Relaxed point defects in SnMg6Se8 (Fm-3m)

Each is one defect in a periodic cell, named by the atoms that it adds and removes. Nearby atoms may have rearranged, and its site needn't be the most stable one. Unless it was free, the lattice is the bulk crystal's, which may come from another functional.

One interstitial Ag atom (AgMg24Se32Sn4), relaxed in r2SCAN+rVV10 with the lattice free:
61
Lattice="0.0002 0.0001 -10.9483 10.9486 -0.0001 -0.0002 0.0001 -10.9487 0.0001" pbc="T T T"
Sn 0.025 -10.946 -10.926
Se 2.753 -10.946 -10.929
Se 8.245 -10.946 -10.929
Se 0.025 -8.218 -10.929
Mg 2.763 -8.208 -10.928
Se 5.499 -8.172 -10.929
Mg 8.235 -8.208 -10.928
Se 2.799 -5.472 -10.928
Sn 5.499 -5.472 -10.928
Se 8.199 -5.472 -10.928
Se 5.499 -2.772 -10.928
Se 0.025 -2.726 -10.929
Mg 2.763 -2.736 -10.928
Mg 8.235 -2.736 -10.928
Se 0.024 -10.947 -8.212
Mg 2.791 -10.946 -8.22
Se 5.498 -10.946 -8.182
Mg 8.205 -10.946 -8.222
Mg 0.025 -8.18 -8.221
Se 2.756 -8.215 -8.185
Mg 5.499 -8.208 -8.193
Se 8.242 -8.216 -8.185
Se 0.025 -5.473 -8.182
Mg 2.763 -5.472 -8.192
Se 5.499 -5.472 -8.228
Mg 8.235 -5.472 -8.192
Mg 0.024 -2.766 -8.222
Se 2.755 -2.729 -8.185
Mg 5.498 -2.736 -8.192
Se 8.242 -2.729 -8.185
Ag 0.024 -10.947 -5.454
Se 2.782 -10.947 -5.456
Sn 5.5 -10.946 -5.453
Se 8.215 -10.947 -5.456
Se 0.023 -8.189 -5.456
Mg 2.789 -8.182 -5.453
Se 5.498 -8.218 -5.454
Mg 8.207 -8.18 -5.454
Sn 0.025 -5.471 -5.453
Se 2.753 -5.473 -5.454
Se 8.245 -5.473 -5.454
Se 0.023 -2.756 -5.456
Mg 2.79 -2.763 -5.453
Mg 8.206 -2.765 -5.454
Se 5.498 -2.726 -5.454
Se 0.023 -10.947 -2.696
Mg 2.788 -10.946 -2.69
Se 5.498 -10.947 -2.726
Mg 8.208 -10.946 -2.689
Mg 0.025 -8.183 -2.69
Se 2.755 -8.216 -2.723
Mg 5.499 -8.208 -2.716
Se 8.242 -8.215 -2.723
Se 0.024 -5.472 -2.725
Mg 2.763 -5.472 -2.715
Se 5.498 -5.472 -2.68
Mg 8.234 -5.472 -2.715
Mg 0.025 -2.763 -2.689
Se 2.755 -2.729 -2.723
Mg 5.499 -2.737 -2.716
Se 8.242 -2.729 -2.723
